Relaxed structures from a DFT study of Me-amd adsorbed on Rh(111)

They can include metastable forms and reference structures, such as a clean host or a free molecule. Learned potentials proposed many of the starting structures, and made any amorphous part.

A slab (C4H9N2Rh64), relaxed in rev-vdW-DF2 with the first 32 atoms held:
79
Lattice="10.7803 0 0 -5.3901 9.336 0 0 0 25" pbc="T T F"
Rh 0 1.556 6
Rh 2.695 1.556 6
Rh 5.39 1.556 6
Rh 8.085 1.556 6
Rh -1.347 3.89 6
Rh 1.347 3.89 6
Rh 4.043 3.89 6
Rh 6.738 3.89 6
Rh -2.695 6.224 6
Rh 0 6.224 6
Rh 2.695 6.224 6
Rh 5.39 6.224 6
Rh -4.043 8.558 6
Rh -1.348 8.558 6
Rh 1.348 8.558 6
Rh 4.043 8.558 6
Rh 1.347 0.778 8.2
Rh 4.043 0.778 8.2
Rh 6.738 0.778 8.2
Rh 9.433 0.778 8.2
Rh 0 3.112 8.2
Rh 2.695 3.112 8.2
Rh 5.39 3.112 8.2
Rh 8.085 3.112 8.2
Rh -1.347 5.446 8.2
Rh 1.347 5.446 8.2
Rh 4.043 5.446 8.2
Rh 6.738 5.446 8.2
Rh -2.695 7.78 8.2
Rh 0 7.78 8.2
Rh 2.695 7.78 8.2
Rh 5.39 7.78 8.2
Rh 2.684 0.005 10.36
Rh 5.389 0.004 10.361
Rh 10.776 0.003 10.386
Rh -1.336 2.324 10.39
Rh 1.327 2.325 10.388
Rh 4.031 2.339 10.361
Rh 6.745 2.33 10.363
Rh -0.007 4.668 10.362
Rh 2.687 4.673 10.36
Rh 5.38 4.675 10.361
Rh 8.081 4.667 10.362
Rh -1.353 7.005 10.361
Rh 1.344 7.008 10.362
Rh 4.04 7.025 10.388
Rh 6.728 7.009 10.36
Rh 2.709 9.331 10.39
Rh 2.706 1.557 12.525
Rh 5.373 1.568 12.528
Rh 8.035 1.585 12.529
Rh -1.369 3.912 12.526
Rh 1.343 3.903 12.521
Rh 4.032 3.896 12.53
Rh 6.719 3.899 12.528
Rh -2.699 6.226 12.529
Rh -0.009 6.229 12.529
Rh 2.682 6.221 12.521
Rh 5.395 6.214 12.525
Rh -4.013 8.541 12.522
Rh -1.352 8.56 12.529
Rh 1.317 8.566 12.526
Rh -0.013 1.556 12.639
Rh 4.035 8.569 12.64
N -0.08 1.392 14.66
N 4.139 8.713 14.661
H 0.632 3.357 14.812
H 2.781 7.125 14.81
C 10.207 0.331 15.309
C 0.565 2.45 15.436
C 3.533 7.632 15.437
H 1.594 2.176 15.729
H 4.278 6.874 15.736
H -0.018 2.714 16.334
H 3.011 8.011 16.331
C 10.428 0.205 16.8
H 0.593 0.671 17.095
H 5.073 8.489 17.103
H 9.618 0.694 17.367

A slab (C4H9N2Rh64), relaxed in rev-vdW-DF2 with the first 32 atoms held:
79
Lattice="10.7803 0 0 -5.3901 9.336 0 0 0 25" pbc="T T F"
Rh 0 1.556 6
Rh 2.695 1.556 6
Rh 5.39 1.556 6
Rh 8.085 1.556 6
Rh -1.347 3.89 6
Rh 1.347 3.89 6
Rh 4.043 3.89 6
Rh 6.738 3.89 6
Rh -2.695 6.224 6
Rh 0 6.224 6
Rh 2.695 6.224 6
Rh 5.39 6.224 6
Rh -4.043 8.558 6
Rh -1.348 8.558 6
Rh 1.348 8.558 6
Rh 4.043 8.558 6
Rh 1.347 0.778 8.2
Rh 4.043 0.778 8.2
Rh 6.738 0.778 8.2
Rh 9.433 0.778 8.2
Rh 0 3.112 8.2
Rh 2.695 3.112 8.2
Rh 5.39 3.112 8.2
Rh 8.085 3.112 8.2
Rh -1.347 5.446 8.2
Rh 1.347 5.446 8.2
Rh 4.043 5.446 8.2
Rh 6.738 5.446 8.2
Rh -2.695 7.78 8.2
Rh 0 7.78 8.2
Rh 2.695 7.78 8.2
Rh 5.39 7.78 8.2
Rh 2.689 0.004 10.359
Rh 5.391 0.015 10.359
Rh 8.085 0.007 10.373
Rh 10.775 0.001 10.364
Rh 1.345 2.338 10.36
Rh 4.039 2.349 10.38
Rh 9.425 2.339 10.363
Rh 6.732 2.365 10.398
Rh -0.006 4.673 10.36
Rh 2.696 4.669 10.373
Rh 5.383 4.67 10.38
Rh 8.075 4.667 10.36
Rh -1.354 7.006 10.356
Rh 1.358 7.005 10.361
Rh 4.063 6.989 10.402
Rh 6.726 7.001 10.365
Rh 2.677 1.535 12.515
Rh 5.389 1.541 12.526
Rh -0.013 1.558 12.53
Rh 8.081 1.567 12.539
Rh -1.348 3.887 12.526
Rh 1.307 3.897 12.514
Rh 0 6.24 12.524
Rh 2.666 6.248 12.533
Rh -2.653 6.254 12.487
Rh -4.056 8.575 12.524
Rh -1.345 8.569 12.525
Rh 1.34 8.564 12.532
Rh 4.04 8.565 12.539
Rh 3.986 3.877 12.603
Rh 6.717 3.905 12.635
Rh 5.376 6.204 12.633
N 6.104 5.075 14.387
H -3.023 6.423 14.498
N 4.083 3.955 14.627
H 2.067 3.499 14.907
C 7.19 5.718 15.148
C 5.18 4.412 15.18
C 3.026 3.354 15.431
H 3.181 2.265 15.535
H -2.869 4.989 15.548
H 6.79 6.348 15.96
H 2.944 3.82 16.424
C 5.468 4.206 16.644
H 6.532 3.985 16.796
H 4.891 3.367 17.043
H 5.228 5.105 17.233

A slab (C4H9N2Rh64), relaxed in rev-vdW-DF2 with the first 32 atoms held:
79
Lattice="10.7803 0 0 -5.3901 9.336 0 0 0 25" pbc="T T F"
Rh 0 1.556 6
Rh 2.695 1.556 6
Rh 5.39 1.556 6
Rh 8.085 1.556 6
Rh -1.347 3.89 6
Rh 1.347 3.89 6
Rh 4.043 3.89 6
Rh 6.738 3.89 6
Rh -2.695 6.224 6
Rh 0 6.224 6
Rh 2.695 6.224 6
Rh 5.39 6.224 6
Rh -4.043 8.558 6
Rh -1.348 8.558 6
Rh 1.348 8.558 6
Rh 4.043 8.558 6
Rh 1.347 0.778 8.2
Rh 4.043 0.778 8.2
Rh 6.738 0.778 8.2
Rh 9.433 0.778 8.2
Rh 0 3.112 8.2
Rh 2.695 3.112 8.2
Rh 5.39 3.112 8.2
Rh 8.085 3.112 8.2
Rh -1.347 5.446 8.2
Rh 1.347 5.446 8.2
Rh 4.043 5.446 8.2
Rh 6.738 5.446 8.2
Rh -2.695 7.78 8.2
Rh 0 7.78 8.2
Rh 2.695 7.78 8.2
Rh 5.39 7.78 8.2
Rh 2.69 0.003 10.361
Rh 8.075 0.02 10.375
Rh 10.768 0.007 10.364
Rh 1.342 2.331 10.373
Rh 4.054 2.325 10.4
Rh 6.725 2.339 10.361
Rh 9.399 2.32 10.406
Rh 2.717 4.646 10.397
Rh -0.004 4.654 10.367
Rh 5.385 4.668 10.352
Rh 8.072 4.661 10.383
Rh -1.35 6.996 10.355
Rh 1.346 6.996 10.353
Rh 4.034 7.009 10.358
Rh 6.732 7.006 10.358
Rh -0.009 9.334 10.356
Rh 2.65 1.544 12.534
Rh -0.032 1.564 12.544
Rh -1.349 3.91 12.531
Rh 1.363 3.886 12.541
Rh -2.688 6.246 12.524
Rh -0.002 6.213 12.528
Rh 2.687 6.227 12.528
Rh 5.368 6.301 12.504
Rh -1.374 8.536 12.523
Rh 1.338 8.496 12.488
Rh -4.052 8.575 12.533
Rh 4.031 8.576 12.528
Rh 5.357 1.478 12.64
Rh 6.727 3.988 12.551
Rh 8.041 1.63 12.662
Rh 4.077 3.913 12.658
N 5.532 3.701 14.2
N 6.645 1.538 14.339
C 5.507 2.319 14.568
H 5.588 5.68 14.923
H 2.367 9.195 14.944
C 6.883 0.429 15.284
C 5.56 4.655 15.324
H 0.634 9.08 15.367
H 3.616 2.531 15.543
H 4.245 0.874 15.573
C 4.528 1.931 15.652
H 6.469 4.489 15.929
H 4.666 4.553 15.958
H 7.104 0.855 16.279
H 4.952 2.104 16.658

A slab (C4H9N2Rh64), relaxed in rev-vdW-DF2 with the first 32 atoms held:
79
Lattice="10.7803 0 0 -5.3901 9.336 0 0 0 25" pbc="T T F"
Rh 0 1.556 6
Rh 2.695 1.556 6
Rh 5.39 1.556 6
Rh 8.085 1.556 6
Rh -1.347 3.89 6
Rh 1.347 3.89 6
Rh 4.043 3.89 6
Rh 6.738 3.89 6
Rh -2.695 6.224 6
Rh 0 6.224 6
Rh 2.695 6.224 6
Rh 5.39 6.224 6
Rh -4.043 8.558 6
Rh -1.348 8.558 6
Rh 1.348 8.558 6
Rh 4.043 8.558 6
Rh 1.347 0.778 8.2
Rh 4.043 0.778 8.2
Rh 6.738 0.778 8.2
Rh 9.433 0.778 8.2
Rh 0 3.112 8.2
Rh 2.695 3.112 8.2
Rh 5.39 3.112 8.2
Rh 8.085 3.112 8.2
Rh -1.347 5.446 8.2
Rh 1.347 5.446 8.2
Rh 4.043 5.446 8.2
Rh 6.738 5.446 8.2
Rh -2.695 7.78 8.2
Rh 0 7.78 8.2
Rh 2.695 7.78 8.2
Rh 5.39 7.78 8.2
Rh 0.003 0.005 10.355
Rh 2.705 0.01 10.367
Rh 5.39 0.006 10.373
Rh 8.08 0.002 10.361
Rh 1.346 2.349 10.383
Rh 6.725 2.341 10.364
Rh 9.426 2.336 10.358
Rh 4.038 2.37 10.406
Rh -0.002 4.672 10.352
Rh 2.684 4.677 10.361
Rh 5.368 4.667 10.375
Rh 8.075 4.672 10.358
Rh -4.038 7.006 10.353
Rh -1.317 6.994 10.397
Rh 1.362 6.997 10.4
Rh 4.04 7.011 10.356
Rh -0.016 1.539 12.524
Rh 2.677 1.547 12.531
Rh 5.368 1.579 12.544
Rh 8.066 1.555 12.533
Rh -1.426 3.871 12.505
Rh 6.716 3.89 12.529
Rh -2.702 6.229 12.528
Rh 5.439 6.263 12.488
Rh -1.337 8.546 12.541
Rh -4.035 8.565 12.528
Rh 1.336 8.603 12.534
Rh 4.048 8.591 12.523
Rh 1.257 3.849 12.551
Rh 2.745 6.291 12.639
Rh 3.957 3.891 12.663
Rh -0.003 6.182 12.658
N 0.909 5.029 14.199
N 3.338 5.143 14.34
C 2.094 5.741 14.567
H -0.772 3.985 14.926
H 5.338 4.986 14.967
C 0.096 4.532 15.325
C 4.416 5.49 15.286
H 4.607 6.574 15.34
H 0.972 7.282 15.535
H 2.725 7.547 15.58
C 1.942 6.782 15.651
H 0.697 3.839 15.939
H -0.271 5.362 15.95
H 4.139 5.122 16.289
H 1.99 6.326 16.656
